Relaxed structures from a DFT study of interstitial H near the interface of amorphous HfO2 on amorphous InGaZn4O7

They can include metastable forms and reference structures, such as a clean host or a free molecule. Learned potentials proposed many of the starting structures, and made any amorphous part.

A periodic cell (Ga11HHf40In11O157Zn44, charge -1), relaxed in r2SCAN:
264
Lattice="11 0 0 0 11 0 0 0 26.5684" pbc="T T T"
O 4.323 8.715 0.083
O 2.925 6.54 0.617
O 10.943 7.198 0.568
In 1.438 2.633 0.805
O 6.702 8.958 0.945
O 9.736 9.543 0.921
Zn 0.12 10.882 1.11
Zn 7.342 7.138 1.164
O 6.145 5.6 1.337
O 5.398 0.124 1.367
Zn 5.979 1.974 1.447
O 1.269 4.581 1.431
Zn 2.871 8.409 1.435
Zn 3.506 0.339 1.634
In 7.938 10.522 1.587
O 10.839 1.694 1.956
Zn 4.395 6.057 1.984
O 1.838 10.006 1.986
O 7.825 1.528 2.111
Zn 10.174 7.975 2.244
O 2.638 1.919 2.356
O 8.903 4.237 2.603
Zn 5.478 9.211 2.576
Ga 9.253 2.465 2.703
O 5.449 3.288 2.703
Zn 6.923 4.482 2.746
O 8.421 7.296 2.812
O 4.165 7.835 2.869
Zn 1.475 5.25 3.195
O 3.447 5.442 3.597
O 7.046 10.016 3.578
O 4.05 10.584 3.624
Zn 0.873 1.988 3.657
In 3.712 3.223 3.747
O 0.138 6.574 3.661
O 10.315 9.194 3.934
Ga 2.317 10.144 3.854
In 9.074 5.737 4.147
O 1.68 3.589 4.349
Zn 5.716 0.26 4.389
O 9.841 1.92 4.435
Zn 8.184 8.724 4.503
O 7.159 4.833 4.673
Ga 3.608 7.043 4.653
O 2.213 8.483 4.7
Zn 10.041 10.987 4.67
O 1.185 0.362 4.807
Ga 0.419 7.969 4.849
O 4.956 2.026 5.052
Zn 6.344 3.312 5.462
O 5.147 7.361 5.602
O 8.301 7.198 5.682
Zn 1.071 4.665 5.905
O 10.083 4.938 5.87
Zn 9.559 3.046 6.094
Zn 6.553 6.084 6.122
O 8.857 10.329 6.064
O 2.424 6.098 6.223
H 3.067 9.266 6.274
O 5.988 10.786 6.351
Ga 1.211 1.212 6.519
O 0.108 7.878 6.639
O 7.758 2.37 6.723
Zn 5.509 8.893 6.711
Zn 4.641 1.228 6.779
O 0.522 2.896 6.837
Ga 7.667 0.461 6.912
O 5.353 4.465 6.876
O 3.464 9.145 7.152
O 2.834 0.83 7.268
In 9.47 6.524 7.349
Zn 10.158 9.515 7.356
Zn 3.702 5.229 7.482
O 0.067 0.25 7.615
Zn 1.949 7.542 7.675
O 7.653 5.463 7.959
In 6.596 3.57 8.398
O 6.372 8.257 8.354
O 5.177 1.953 8.513
Ga 2.679 10.376 8.517
Zn 0.655 3.811 8.638
O 7.675 0.209 8.728
O 10.758 5.537 8.724
O 9.397 8.356 8.768
O 2.615 4.082 8.865
O 3.468 6.817 8.888
O 1.429 9.059 8.878
Zn 3.323 2.319 9.254
Ga 0.242 0.886 9.355
Zn 4.644 8.286 9.417
Zn 5.758 0.478 9.614
In 6.75 6.382 9.603
O 4.205 10.185 9.649
O 2.053 0.769 9.787
O 10.682 2.557 9.771
In 7.7 9.291 9.805
O 5.353 4.831 10.06
In 10.915 8.909 10.33
Zn 8.303 1.303 10.399
O 7.382 3.058 10.413
O 10.116 10.881 10.373
In 3.303 5.434 10.468
Ga 10.322 5.854 10.457
O 8.463 6.081 10.876
O 6.069 7.949 10.851
O 4.069 2.06 11.09
O 0.538 7.077 11.105
O 6.929 10.954 11.107
Zn 5.597 3.299 11.376
O 8.955 8.857 11.523
In 3.353 10.958 11.55
Zn 8.438 4.213 11.614
Zn 10.794 2.567 11.73
O 10.434 4.495 11.725
O 1.608 9.779 11.949
O 2.276 4.567 12.106
Zn 2.083 7.922 12.148
O 3.73 6.839 12.152
O 9.101 1.575 12.307
Zn 9.423 10.615 12.257
Zn 2.737 2.646 12.419
Zn 8.316 7.341 12.515
Ga 5.189 7.926 12.535
O 4.736 9.712 12.622
O 1.016 1.793 12.998
Zn 6.407 10.758 12.953
Zn 0.578 5.428 13.055
O 5.152 3.98 13.191
O 6.561 7.036 13.427
O 3.723 0.914 13.508
O 8.188 4.087 13.559
Zn 3.499 5.121 13.614
Zn 1.059 10.843 13.688
O 6.55 1.593 13.809
O 1.396 7.114 13.776
Ga 8.281 2.249 13.861
Zn 6.49 5.09 13.938
O 9.556 6.644 13.866
O 10.217 9.963 13.913
Zn 10.745 8.103 14.317
O 7.167 9.592 14.339
O 2.956 3.197 14.412
O 10.944 4.252 14.645
Zn 4.097 10.246 14.62
Hf 4.811 2.228 14.688
O 4.527 8.214 14.79
O 2.184 9.738 14.909
Hf 1.139 2.674 14.992
O 9.313 1.517 15.204
Hf 9.266 5.225 15.293
Hf 2.585 7.712 15.4
Hf 8.767 10.298 15.414
O 3.105 5.752 15.454
Hf 6.525 7.842 15.531
O 7.246 5.879 15.599
O 0.96 0.86 15.665
O 4.78 0.69 16.055
O 5.092 3.758 16.073
O 8.49 8.315 16.123
O 8.174 3.745 16.227
O 0.648 7.931 16.152
O 7.561 0.435 16.599
O 10.249 9.97 16.712
O 1.849 3.297 16.829
Hf 1.311 10.243 16.88
O 5.38 6.55 17.031
Hf 3.382 4.638 17.13
O 9.776 5.979 17.076
O 5.904 9.085 17.057
Hf 8.739 2.07 17.222
O 2.906 8.752 17.187
Hf 6.591 4.71 17.355
Hf 10.134 7.957 17.488
Hf 5.845 0.057 17.683
O 1.94 0.649 18.132
O 10.252 3.489 18.058
Hf 4.472 7.926 18.178
O 10.141 1.012 18.324
O 7.247 2.853 18.34
O 2.961 6.223 18.362
Hf 0.911 2.272 18.507
O 4.888 4.287 18.517
O 7.684 5.841 18.748
O 0.431 9.258 18.676
O 8.771 8.632 18.92
O 4.696 9.887 18.991
O 7.452 0.256 19.068
O 5.106 1.5 19.241
O 2.295 3.794 19.238
Hf 9.582 5.095 19.154
O 0.173 6.649 19.198
Hf 9.317 10.589 19.569
O 5.576 7.37 19.837
Hf 4.181 3.254 20.092
Hf 1.792 5.662 20.077
Hf 7.634 7.596 20.22
Hf 7.19 1.991 20.331
O 8.632 3.627 20.383
O 0.597 2 20.515
Hf 1.111 8.873 20.466
Hf 4.378 10.995 20.588
O 2.678 7.541 20.695
O 2.412 10.372 20.667
O 10.911 4.645 20.773
O 8.96 1.118 20.863
O 8.951 6.361 20.945
O 10.833 10.374 21.042
O 5.884 3.433 21.13
O 3.342 1.712 21.174
O 3.512 4.958 21.26
O 8.322 9.478 21.268
O 6.157 0.529 21.501
Hf 9.98 2.749 21.563
Hf 4.668 7.331 21.691
O 4.772 9.4 21.837
Hf 1.596 0.83 21.883
O 10.934 7.937 22.04
O 6.729 7.87 22.118
O 1.357 5.878 22.361
Hf 10.17 5.889 22.474
Hf 6.689 9.918 22.601
O 7.836 2.555 22.685
O 5.668 5.863 22.731
O 1.633 3.073 22.877
Hf 9.925 9.88 22.868
O 10.84 1.116 23.026
Hf 6.479 4.052 23.006
O 1.444 9.707 22.986
O 10.254 3.93 23.233
Hf 2.824 4.543 23.16
O 3.558 7.449 23.39
O 8.241 5.485 23.473
Hf 1.511 7.671 23.464
O 8.275 10.914 23.473
O 4.549 3.462 23.648
O 2.583 0.855 23.736
O 8.815 8.303 23.793
Hf 7.098 7.087 24.128
O 5.652 0.704 24.419
O 6.087 8.929 24.441
Hf 0.386 2.531 24.524
O 10.923 6.768 24.509
Hf 7.735 1.47 24.626
O 2.419 5.741 24.797
O 10.711 9.764 24.796
Hf 4.04 1.91 24.945
Zn 9.037 4.191 24.946
Hf 1.776 10.464 24.948
O 7.097 3.558 25.001
O 9.474 2.145 25.181
O 5.58 6.187 25.306
O 2.068 8.475 25.3
O 2.275 2.993 25.459
Hf 3.886 7.213 25.456
Hf 9.812 8.17 25.69
O 10.895 4.194 25.751
O 8.173 7.032 25.936
O 3.522 0.13 26.022
Hf 5.602 10.214 26.045
O 0.811 0.893 26.07
O 7.456 0.195 26.175
Zn 5.875 4.468 26.303
Hf 1.047 5.736 26.374
O 4.966 2.75 26.493

A periodic cell (Ga11HHf40In11O157Zn44, charge +1), relaxed in HSE06:
264
Lattice="11 0 0 0 11 0 0 0 26.5684" pbc="T T T"
O 4.337 8.747 0.063
O 2.931 6.578 0.599
O 10.962 7.231 0.588
In 1.416 2.677 0.793
O 6.729 8.979 0.922
O 9.734 9.575 0.962
Zn 7.34 7.148 1.145
Zn 0.108 10.92 1.085
O 5.381 0.123 1.381
Zn 5.986 1.978 1.432
O 1.296 4.615 1.432
O 6.138 5.609 1.352
Zn 2.854 8.458 1.358
Zn 3.481 0.373 1.595
In 7.933 10.546 1.565
Zn 4.373 6.091 1.932
O 10.839 1.73 1.97
O 1.834 10.026 2.002
O 7.829 1.525 2.142
Zn 10.17 7.987 2.25
O 2.624 1.955 2.341
Zn 5.477 9.29 2.5
Ga 9.252 2.466 2.717
O 5.457 3.273 2.733
O 8.889 4.23 2.659
Zn 6.907 4.501 2.758
O 8.428 7.289 2.828
O 4.183 7.895 2.81
Zn 1.488 5.267 3.198
O 3.454 5.508 3.609
O 7.049 10.026 3.573
O 4.027 10.614 3.646
Zn 0.892 2.002 3.651
In 3.709 3.237 3.712
O 0.133 6.551 3.715
Ga 2.31 10.152 3.851
O 10.333 9.188 3.965
In 9.06 5.736 4.166
Zn 5.694 0.252 4.396
O 9.849 1.913 4.444
O 1.718 3.597 4.362
Ga 3.696 7.163 4.52
Zn 8.169 8.691 4.452
O 7.135 4.847 4.69
O 2.224 8.478 4.699
Zn 10.038 10.982 4.686
O 1.189 0.374 4.813
Ga 0.426 7.953 4.872
O 4.921 2.059 5.064
Zn 6.306 3.336 5.477
O 5.133 7.397 5.605
O 8.286 7.197 5.693
Zn 1.029 4.642 5.926
O 10.036 4.92 5.882
Zn 9.534 3.03 6.092
Zn 6.531 6.099 6.123
O 8.843 10.382 6.084
H 3.041 9.209 6.302
O 2.302 6.036 6.376
O 5.975 10.807 6.353
Ga 1.199 1.197 6.532
O 0.058 7.885 6.642
O 7.728 2.383 6.741
Zn 4.615 1.234 6.776
O 0.504 2.872 6.844
Zn 5.479 8.915 6.76
Ga 7.64 0.479 6.934
O 5.338 4.49 6.905
O 3.461 9.155 7.171
O 2.818 0.828 7.276
In 9.445 6.519 7.352
Zn 10.112 9.515 7.356
Zn 3.67 5.23 7.512
O 0.076 0.226 7.625
Zn 1.909 7.493 7.731
O 7.623 5.476 7.994
In 6.551 3.603 8.425
O 6.353 8.265 8.386
O 5.179 1.967 8.501
Ga 2.663 10.364 8.526
O 7.652 0.203 8.737
Zn 0.65 3.808 8.662
O 10.713 5.521 8.719
O 9.357 8.349 8.764
O 2.608 4.068 8.914
O 3.481 6.808 8.938
O 1.415 9.044 8.878
Zn 3.315 2.304 9.272
Ga 0.242 0.867 9.362
Zn 4.632 8.288 9.482
Zn 5.732 0.497 9.634
In 6.751 6.399 9.635
O 4.189 10.19 9.655
O 2.048 0.757 9.781
O 10.689 2.533 9.769
In 7.68 9.299 9.826
O 5.371 4.83 10.053
In 10.888 8.902 10.308
Zn 8.285 1.293 10.419
O 7.373 3.056 10.386
O 10.113 10.86 10.362
In 3.329 5.429 10.496
Ga 10.308 5.856 10.455
O 8.457 6.067 10.871
O 6.079 7.94 10.875
O 4.092 2.027 11.076
O 0.514 7.091 11.065
O 6.917 10.948 11.1
Zn 5.6 3.286 11.392
O 8.946 8.851 11.502
Zn 8.448 4.202 11.61
In 3.349 10.941 11.569
Zn 10.797 2.56 11.736
O 10.446 4.49 11.696
O 1.612 9.784 11.936
O 2.311 4.553 12.097
O 3.725 6.874 12.096
Zn 2.058 7.92 12.141
O 9.097 1.567 12.294
Zn 9.443 10.599 12.262
Zn 2.765 2.627 12.434
Zn 8.322 7.343 12.528
Ga 5.175 7.924 12.591
O 4.744 9.716 12.606
O 1.032 1.792 12.981
Zn 6.401 10.761 12.963
Zn 0.547 5.418 13.074
O 5.15 3.985 13.179
O 6.573 7.024 13.424
O 3.738 0.916 13.487
O 8.182 4.068 13.535
Zn 3.482 5.082 13.643
Zn 1.058 10.835 13.705
O 6.55 1.6 13.791
O 9.58 6.617 13.847
O 1.405 7.092 13.76
Ga 8.283 2.24 13.864
Zn 6.498 5.079 13.948
O 10.219 9.944 13.908
Zn 10.752 8.082 14.338
O 7.197 9.594 14.328
O 2.962 3.176 14.42
O 10.934 4.223 14.629
Zn 4.097 10.243 14.626
Hf 4.821 2.224 14.695
O 4.545 8.186 14.729
O 2.2 9.714 14.892
Hf 1.141 2.655 14.993
O 9.311 1.504 15.196
Hf 9.269 5.216 15.302
Hf 2.596 7.698 15.389
Hf 8.787 10.286 15.433
O 3.105 5.74 15.46
Hf 6.547 7.84 15.531
O 0.973 0.832 15.633
O 7.262 5.874 15.594
O 4.792 0.681 16.037
O 5.097 3.76 16.063
O 0.667 7.91 16.143
O 8.511 8.307 16.116
O 8.171 3.736 16.209
O 7.579 0.425 16.61
O 10.28 9.949 16.715
O 1.837 3.282 16.819
Hf 1.334 10.229 16.878
O 5.405 6.564 17.018
O 5.908 9.091 17.037
Hf 3.373 4.624 17.139
O 9.786 5.972 17.068
Hf 8.744 2.074 17.22
O 2.939 8.744 17.152
Hf 6.595 4.713 17.352
Hf 10.168 7.944 17.501
Hf 5.855 0.058 17.68
O 10.25 3.479 18.049
O 1.931 0.652 18.117
Hf 4.493 7.932 18.167
O 10.135 1.008 18.324
O 7.256 2.86 18.332
O 2.972 6.227 18.354
Hf 0.905 2.269 18.51
O 4.892 4.287 18.502
O 7.695 5.848 18.741
O 0.501 9.22 18.663
O 8.803 8.638 18.924
O 4.704 9.895 18.979
O 7.443 0.262 19.076
O 5.112 1.509 19.237
O 2.308 3.804 19.207
Hf 9.583 5.089 19.151
O 0.172 6.624 19.179
Hf 9.302 10.602 19.58
O 5.592 7.386 19.835
Hf 4.185 3.263 20.087
Hf 1.804 5.676 20.056
Hf 7.651 7.6 20.21
Hf 7.189 2.004 20.325
O 8.636 3.629 20.382
O 0.599 2.013 20.519
Hf 1.132 8.902 20.475
Hf 4.391 0.009 20.579
O 2.68 7.546 20.693
O 2.427 10.393 20.69
O 10.913 4.652 20.776
O 8.955 1.13 20.868
O 8.965 6.364 20.93
O 10.832 10.38 21.034
O 5.887 3.446 21.126
O 3.354 1.725 21.166
O 3.499 4.949 21.251
O 8.333 9.488 21.269
O 6.16 0.544 21.502
Hf 9.977 2.754 21.564
Hf 4.684 7.36 21.685
O 4.798 9.412 21.823
Hf 1.609 0.861 21.889
O 10.945 7.944 22.048
O 6.747 7.877 22.113
O 1.36 5.892 22.367
Hf 10.186 5.893 22.446
Hf 6.709 9.93 22.583
O 7.837 2.573 22.69
O 5.661 5.887 22.744
O 1.645 3.079 22.885
Hf 9.941 9.893 22.871
O 10.854 1.131 23.033
Hf 6.479 4.075 22.994
O 1.421 9.726 22.993
Hf 2.827 4.56 23.149
O 10.266 3.943 23.235
O 3.56 7.491 23.38
O 8.25 5.505 23.46
Hf 1.515 7.683 23.466
O 8.281 10.92 23.482
O 2.599 0.864 23.741
O 4.55 3.49 23.657
O 8.833 8.321 23.807
Hf 7.119 7.105 24.123
O 5.652 0.735 24.434
O 6.098 8.951 24.431
Hf 0.384 2.559 24.518
O 10.945 6.79 24.539
Hf 7.741 1.498 24.605
O 2.437 5.775 24.79
O 10.715 9.789 24.819
Hf 4.036 1.939 24.948
Zn 9.041 4.212 24.933
Hf 1.77 10.487 24.941
O 7.098 3.581 24.987
O 9.475 2.174 25.179
O 5.597 6.226 25.319
O 2.081 8.505 25.3
Hf 3.904 7.247 25.425
O 2.273 3.012 25.468
Hf 9.826 8.183 25.688
O 10.909 4.213 25.769
O 8.196 7.039 25.938
O 3.52 0.162 26.033
Hf 5.614 10.245 26.018
O 0.822 0.921 26.088
O 7.439 0.253 26.19
Zn 5.874 4.491 26.277
Hf 1.054 5.768 26.358
O 4.97 2.772 26.506

A periodic cell (Ga11HHf40In11O157Zn44, charge +1), relaxed in HSE06:
264
Lattice="11 0 0 0 11 0 0 0 26.5684" pbc="T T T"
O 4.421 8.629 0.041
O 2.965 6.485 0.598
O 10.966 7.121 0.569
In 1.487 2.528 0.841
O 6.825 8.988 0.839
O 9.733 9.507 0.894
Zn 0.17 10.806 1.036
Zn 7.349 7.106 1.085
Zn 2.833 8.408 1.233
O 6.185 5.538 1.308
Zn 5.898 1.802 1.396
O 1.337 4.496 1.446
O 1.851 9.97 1.529
In 8.009 10.542 1.527
O 5.154 10.992 1.485
Zn 4.402 5.98 1.863
O 10.875 1.599 2.019
Zn 3.324 0.059 2.174
Zn 10.172 7.94 2.187
O 7.817 1.448 2.278
Zn 5.592 9.217 2.384
O 2.625 1.865 2.483
O 5.377 3.232 2.586
O 8.889 4.114 2.709
Zn 6.909 4.35 2.693
O 4.295 7.866 2.663
Ga 9.309 2.356 2.766
O 8.437 7.241 2.787
Zn 1.496 5.211 3.179
O 7.065 9.963 3.543
O 3.465 5.512 3.62
Zn 0.993 1.819 3.715
In 3.729 3.219 3.733
O 0.117 6.457 3.755
O 10.293 9.143 3.95
O 3.969 10.486 4.011
In 9.008 5.69 4.132
Ga 3.841 7.245 4.31
Zn 5.755 0.187 4.391
O 1.724 3.545 4.408
Zn 8.188 8.649 4.4
O 9.964 1.857 4.506
O 7.043 4.852 4.622
Zn 10.13 10.918 4.75
Ga 0.393 7.927 4.831
O 2.243 8.218 4.769
O 1.281 0.28 5.121
O 4.96 2.062 5.058
Ga 2.736 10.001 5.224
Zn 6.312 3.348 5.511
O 8.214 7.176 5.669
O 5.035 7.431 5.651
Zn 0.856 4.52 5.848
O 9.926 4.911 5.897
Zn 6.471 6.146 6.036
H 2.287 6.557 6.024
Zn 9.485 2.997 6.11
O 8.908 10.407 6.15
O 6.014 10.838 6.36
O 0.017 7.872 6.625
Ga 1.166 1.315 6.682
O 2.096 5.854 6.655
Zn 4.623 1.233 6.785
O 7.717 2.393 6.756
Zn 5.327 8.994 6.797
O 5.372 4.583 6.933
O 3.397 9.689 6.916
Ga 7.662 0.476 6.963
O 0.384 2.938 6.96
In 9.391 6.562 7.334
Zn 10.165 9.539 7.43
O 2.812 1.202 7.474
Zn 3.748 5.249 7.688
O 0.12 0.252 7.754
O 7.708 5.459 8.085
Zn 1.473 7.251 8.191
In 6.595 3.628 8.441
O 6.276 8.27 8.37
O 5.242 2.007 8.495
Ga 2.625 10.409 8.505
Zn 0.668 3.907 8.733
O 10.901 5.758 8.721
O 7.648 0.218 8.766
O 9.348 8.37 8.801
O 1.379 9.064 8.908
O 2.618 4.122 8.984
O 3.374 6.843 8.963
Zn 3.31 2.31 9.223
Ga 0.235 0.939 9.467
Zn 4.584 8.302 9.512
Zn 5.704 0.522 9.64
In 6.752 6.441 9.639
O 4.162 10.208 9.638
O 10.719 2.627 9.816
In 7.656 9.322 9.837
O 2.022 0.718 9.869
O 5.355 4.889 10.037
O 7.371 3.112 10.418
In 10.893 9.023 10.424
O 10.058 10.948 10.418
Zn 8.239 1.33 10.455
Ga 10.301 5.969 10.469
In 3.335 5.456 10.573
O 8.463 6.133 10.88
O 6.071 7.983 10.876
O 4.075 2.072 11.044
O 0.533 7.172 11.068
O 6.882 10.982 11.117
Zn 5.583 3.314 11.386
O 8.924 8.899 11.525
Zn 8.446 4.271 11.634
In 3.311 10.965 11.558
O 10.446 4.579 11.685
Zn 10.765 2.64 11.784
O 1.555 9.808 11.958
O 3.714 6.949 12.061
O 2.298 4.588 12.155
Zn 2.057 7.963 12.19
O 9.068 1.638 12.317
Zn 9.362 10.666 12.296
Zn 2.758 2.643 12.433
Zn 8.311 7.396 12.573
Ga 5.166 7.958 12.611
O 4.704 9.742 12.604
O 1.013 1.834 12.98
Zn 6.351 10.803 12.973
Zn 0.531 5.458 13.109
O 5.133 4.015 13.172
O 6.553 7.032 13.428
O 3.726 0.944 13.458
O 8.177 4.12 13.554
Zn 3.468 5.058 13.707
Zn 1.024 10.866 13.72
O 6.539 1.635 13.801
O 1.39 7.124 13.791
Ga 8.265 2.298 13.897
O 9.57 6.656 13.883
O 10.188 9.977 13.893
Zn 6.484 5.09 13.975
O 7.168 9.6 14.292
O 2.945 3.175 14.439
Zn 10.744 8.129 14.361
O 10.908 4.26 14.638
Zn 4.064 10.262 14.626
Hf 4.804 2.232 14.706
O 4.517 8.194 14.721
O 2.18 9.722 14.898
Hf 1.11 2.682 14.996
O 9.312 1.537 15.2
Hf 9.269 5.263 15.362
Hf 2.574 7.715 15.434
Hf 8.738 10.326 15.399
O 3.084 5.755 15.476
Hf 6.51 7.848 15.54
O 0.97 0.848 15.605
O 7.263 5.895 15.616
O 4.76 0.683 16.026
O 5.092 3.773 16.048
O 8.477 8.34 16.113
O 8.183 3.759 16.228
O 0.647 7.942 16.172
O 7.526 0.476 16.546
O 10.249 9.99 16.636
O 1.798 3.311 16.812
Hf 1.309 10.274 16.881
O 5.392 6.582 17.017
O 5.875 9.11 17.011
Hf 3.363 4.616 17.149
O 9.816 6.025 17.139
Hf 8.723 2.074 17.239
O 2.904 8.773 17.194
Hf 6.588 4.721 17.378
Hf 10.104 8.032 17.482
Hf 5.846 0.074 17.674
O 1.941 0.7 18.084
O 10.234 3.506 18.063
Hf 4.477 7.932 18.188
O 10.153 1.03 18.294
O 7.241 2.881 18.339
O 2.975 6.228 18.319
Hf 0.897 2.3 18.512
O 4.88 4.267 18.5
O 7.678 5.824 18.75
O 0.334 9.392 18.654
O 8.748 8.672 18.916
O 7.502 0.305 19.002
O 4.737 9.88 18.971
O 5.088 1.486 19.207
O 2.323 3.802 19.192
Hf 9.549 5.093 19.19
O 0.3 6.86 19.331
Hf 9.36 10.607 19.571
O 5.631 7.417 19.827
Hf 4.182 3.222 20.084
Hf 1.849 5.68 20.071
Hf 7.205 1.987 20.32
Hf 7.66 7.666 20.27
O 8.648 3.633 20.385
Hf 1.071 8.766 20.38
O 0.626 1.996 20.516
O 2.757 7.563 20.617
O 2.399 10.304 20.583
Hf 4.355 10.969 20.558
O 10.944 4.669 20.727
O 8.984 1.122 20.845
O 8.993 6.398 20.916
O 5.891 3.415 21.101
O 10.876 10.336 21.053
O 3.329 1.664 21.176
O 3.553 4.974 21.186
O 8.352 9.514 21.285
O 6.161 0.516 21.423
Hf 10.012 2.732 21.568
Hf 4.695 7.385 21.661
Hf 1.578 0.719 21.834
O 4.735 9.437 21.878
O 6.728 7.96 22.135
O 10.954 7.978 22.073
O 1.4 5.94 22.308
Hf 10.224 5.885 22.442
O 7.841 2.531 22.655
O 5.723 5.887 22.651
Hf 6.631 10.016 22.67
O 10.839 1.147 22.947
O 1.713 3.236 22.944
Hf 9.9 9.864 22.853
Hf 6.531 4.074 22.954
O 1.606 9.721 23.011
Hf 2.933 4.656 23.12
O 10.296 3.941 23.195
O 3.562 7.326 23.348
O 8.274 5.49 23.409
Hf 1.529 7.703 23.467
O 4.612 3.485 23.619
O 8.289 10.88 23.551
O 2.367 0.993 23.772
O 8.848 8.269 23.791
Hf 7.132 7.078 24.083
O 5.726 0.613 24.234
Hf 0.528 2.471 24.487
O 10.966 6.717 24.497
O 6.088 8.902 24.458
Hf 7.759 1.515 24.615
Hf 4.056 1.89 24.843
O 2.457 5.696 24.819
O 10.777 9.678 24.755
O 7.179 3.58 24.943
Zn 9.134 4.147 24.882
Hf 1.837 10.44 24.982
O 9.539 2.107 25.098
O 5.619 6.125 25.25
O 2.137 8.418 25.293
Hf 3.933 7.16 25.408
O 2.387 2.922 25.576
Hf 9.859 8.096 25.646
O 3.661 0.031 25.743
O 10.982 4.113 25.738
O 8.212 6.978 25.901
O 0.827 0.892 26.048
Hf 5.576 10.207 25.997
Zn 5.921 4.402 26.237
O 7.281 0.421 26.297
O 5.091 2.626 26.37
Hf 1.089 5.652 26.365
